Relaxed point defects in MgHg2Cd2Se5 (I-4m2)

Each is one defect in a periodic cell, named by the atoms that it adds and removes. Nearby atoms may have rearranged, and its site needn't be the most stable one. Unless it was free, the lattice is the bulk crystal's, which may come from another functional.

One interstitial F atom (Cd10FHg10Mg5Se25, charge +1), loosely relaxed in r2SCAN+rVV10:
51
Lattice="8.6145 4.3072 0 4.3072 -8.6145 0 2.1536 2.1536 -15.1669" pbc="T T T"
Mg 15.059 -2.143 -15.153
Mg 10.778 2.181 -15.165
Se 6.469 -4.291 -13.775
Se 10.754 -4.295 -13.815
Se 6.509 0.018 -13.803
Se 10.769 0.013 -13.804
Se 10.749 4.322 -13.759
Cd 8.624 -4.289 -12.28
Cd 4.346 0.003 -12.332
Cd 8.642 0.031 -12.254
Cd 12.922 0.003 -12.293
Cd 8.561 4.281 -12.274
Se 4.217 -2.145 -10.772
Se 4.389 2.148 -10.756
Se 12.85 -2.153 -10.746
Se 8.721 -2.147 -10.742
Se 8.592 2.156 -10.688
Hg 2.164 1.516 -9.614
Hg 6.458 -2.197 -9.48
Hg 6.472 1.923 -9.106
Hg 10.731 1.98 -9.126
Hg 10.795 -2.29 -9.048
F 6.433 -5.516 -7.624
Se 10.724 -4.457 -7.591
Se 6.498 -0.207 -7.557
Se 2.148 -0.126 -7.601
Se 10.789 -0.1 -7.541
Se 6.465 -3.728 -7.219
Hg 4.316 0.166 -6.109
Hg 8.583 4.428 -6.087
Hg 8.627 0.157 -5.987
Hg 4.085 -4.05 -5.759
Hg 8.851 -4.099 -5.771
Se 4.328 -6.372 -4.515
Se 4.289 2.232 -4.485
Se 8.608 2.284 -4.468
Se 8.668 -1.951 -4.33
Se 4.263 -1.896 -4.347
Cd 6.447 -6.432 -2.944
Cd 2.088 -2.094 -2.861
Cd 6.46 -2.099 -2.883
Cd 10.866 -2.098 -2.869
Cd 6.449 2.186 -2.945
Se 6.472 -4.284 -1.419
Se 10.779 -4.28 -1.405
Se 2.128 0.068 -1.366
Se 6.475 0.068 -1.38
Se 10.793 0.056 -1.357
Mg 4.343 -4.291 -0.005
Mg 8.622 -4.287 -0.031
Mg 4.306 0.018 -0.031

One interstitial F atom (Cd10FHg10Mg5Se25, atomic moments summing to 0.7 μB), loosely relaxed in r2SCAN+rVV10:
51
Lattice="8.6145 4.3072 0 4.3072 -8.6145 0 2.1536 2.1536 -15.1669" pbc="T T T"
Se 6.463 -4.27 -13.794
Se 10.767 -4.26 -13.778
Se 6.458 0.039 -13.809
Se 10.777 0.025 -13.8
Se 10.746 4.346 -13.779
Cd 8.603 -4.253 -12.259
Cd 12.936 0.024 -12.272
Cd 4.306 0.093 -12.285
Cd 8.615 0.093 -12.293
Cd 8.602 4.402 -12.23
Se 4.214 -2.098 -10.798
Se 8.686 -2.074 -10.774
Se 12.941 -2.077 -10.654
Se 4.316 2.216 -10.707
Se 8.575 2.212 -10.737
Hg 6.441 -2.035 -9.415
Hg 2.189 1.571 -9.309
Hg 10.713 1.763 -9.226
Hg 10.773 -2.27 -9.106
Hg 6.462 2.105 -9.101
Se 2.119 -0.402 -7.615
Se 6.414 -0.029 -7.584
Se 10.737 -4.361 -7.545
Se 6.478 -3.838 -7.46
Se 10.734 -0.165 -7.487
F 6.869 -6.08 -7.209
Hg 4.197 0.176 -6.09
Hg 8.651 4.46 -6.078
Hg 4.299 -4.118 -5.982
Hg 8.522 0.109 -5.975
Hg 8.656 -4.162 -5.898
Se 4.335 -6.353 -4.513
Se 4.332 2.226 -4.45
Se 8.604 2.27 -4.466
Se 4.272 -1.989 -4.417
Se 8.64 -2.014 -4.359
Cd 6.466 -6.436 -2.969
Cd 2.117 -2.102 -2.91
Cd 6.43 -2.103 -2.922
Cd 10.844 -2.093 -2.92
Cd 6.474 2.175 -2.928
Se 6.461 -4.284 -1.421
Se 10.769 -4.265 -1.407
Se 6.47 0.047 -1.368
Se 2.142 0.064 -1.381
Se 10.78 0.057 -1.379
Mg 4.294 -8.582 -0.011
Mg 4.326 -4.269 -0.021
Mg 8.611 -4.275 -0.034
Mg 8.626 0.034 -0.002
Mg 4.302 0.054 -0.012

One interstitial F atom (Cd20FHg20Mg10Se50, charge -1), relaxed in r2SCAN+rVV10:
101
Lattice="12.9217 -4.3072 0 -4.3072 -12.9217 0 2.1536 2.1536 -15.1669" pbc="T T T"
Mg 11.238 -6.452 -14.951
Mg 1.691 -2.155 -14.948
F 12.925 -6.459 -13.934
Se 6.474 -12.881 -13.78
Se 10.769 -12.908 -13.772
Se 10.709 -8.702 -13.754
Se 2.146 -8.635 -13.777
Se 6.452 -8.6 -13.773
Se 2.206 -4.415 -13.767
Se 6.466 -4.301 -13.787
Se 10.722 -4.19 -13.768
Se 6.478 0.003 -13.787
Se 2.206 0.105 -13.762
Cd 12.924 -4.36 -12.305
Cd 0.002 -4.248 -12.31
Cd 4.321 -12.936 -12.245
Cd 8.618 -12.912 -12.219
Cd -0.004 -8.591 -12.225
Cd 4.298 -8.605 -12.236
Cd 8.586 -8.625 -12.211
Cd 4.332 -4.324 -12.233
Cd 8.598 -4.292 -12.229
Cd 4.336 0.027 -12.234
Se 8.619 -15.095 -10.733
Se 4.315 -10.774 -10.725
Se 8.605 -10.769 -10.67
Se 0.03 -10.745 -10.693
Se 4.32 -6.469 -10.691
Se 8.617 -6.454 -10.7
Se 12.929 -6.458 -10.668
Se 0.003 -6.42 -10.725
Se 4.303 -2.147 -10.728
Se 8.595 -2.143 -10.686
Hg -2.163 -10.748 -9.179
Hg 2.136 -6.448 -9.158
Hg 10.789 -2.169 -9.175
Hg 2.182 -10.778 -9.132
Hg 6.439 -10.759 -9.121
Hg 10.798 -10.763 -9.149
Hg 6.476 -6.474 -9.125
Hg 10.776 -6.462 -9.131
Hg 2.162 -2.167 -9.131
Hg 6.43 -2.131 -9.136
Se 6.428 -12.94 -7.6
Se -2.144 -8.615 -7.588
Se 2.205 -8.61 -7.595
Se 6.446 -8.613 -7.558
Se 10.771 -8.618 -7.574
Se 2.187 -4.315 -7.57
Se 6.418 -4.298 -7.592
Se 10.758 -4.299 -7.576
Se 2.195 0.019 -7.608
Se 2.155 -12.915 -7.55
Hg 8.59 -12.95 -6.074
Hg 0.04 -8.648 -6.07
Hg 8.575 -4.272 -6.057
Hg 12.959 -4.292 -6.079
Hg -0.009 -12.96 -5.985
Hg 4.316 -12.881 -5.985
Hg 4.303 -8.566 -5.958
Hg 8.625 -8.621 -6.01
Hg 0.01 -4.312 -6.017
Hg 4.312 -4.346 -5.954
Se 8.618 -15.08 -4.479
Se 0.022 -10.772 -4.467
Se 8.57 -10.805 -4.509
Se 0.07 -6.497 -4.508
Se 8.548 -6.43 -4.505
Se 0.047 -2.126 -4.51
Se 8.592 -2.14 -4.458
Se 4.368 -10.74 -4.418
Se 4.312 -6.459 -4.35
Se 4.256 -2.174 -4.411
Cd 10.78 -10.853 -3.079
Cd 10.756 -6.37 -3.071
Cd 6.459 -15.063 -2.955
Cd -2.145 -10.768 -2.953
Cd 2.179 -10.761 -2.944
Cd 6.442 -2.154 -2.923
Cd 6.514 -10.673 -2.841
Cd 6.497 -6.536 -2.826
Cd 2.123 -6.382 -2.829
Cd 2.103 -2.241 -2.841
Se 10.774 -8.613 -1.744
Se -2.151 -12.916 -1.418
Se 2.157 -12.912 -1.396
Se 6.464 -12.916 -1.415
Se -2.131 -8.616 -1.42
Se 2.218 -8.621 -1.395
Se 6.409 -4.3 -1.387
Se 10.759 -4.294 -1.418
Se 6.67 -8.61 -1.219
Se 1.951 -4.307 -1.224
Mg 8.618 -17.19 -0.024
Mg -0.005 -12.926 -0.012
Mg 4.32 -12.893 -0.011
Mg 8.622 -12.936 -0.029
Mg 0.044 -8.657 -0.033
Mg 4.399 -8.608 -0.015
Mg 4.221 -4.303 -0.016
Mg 8.588 -4.251 -0.027
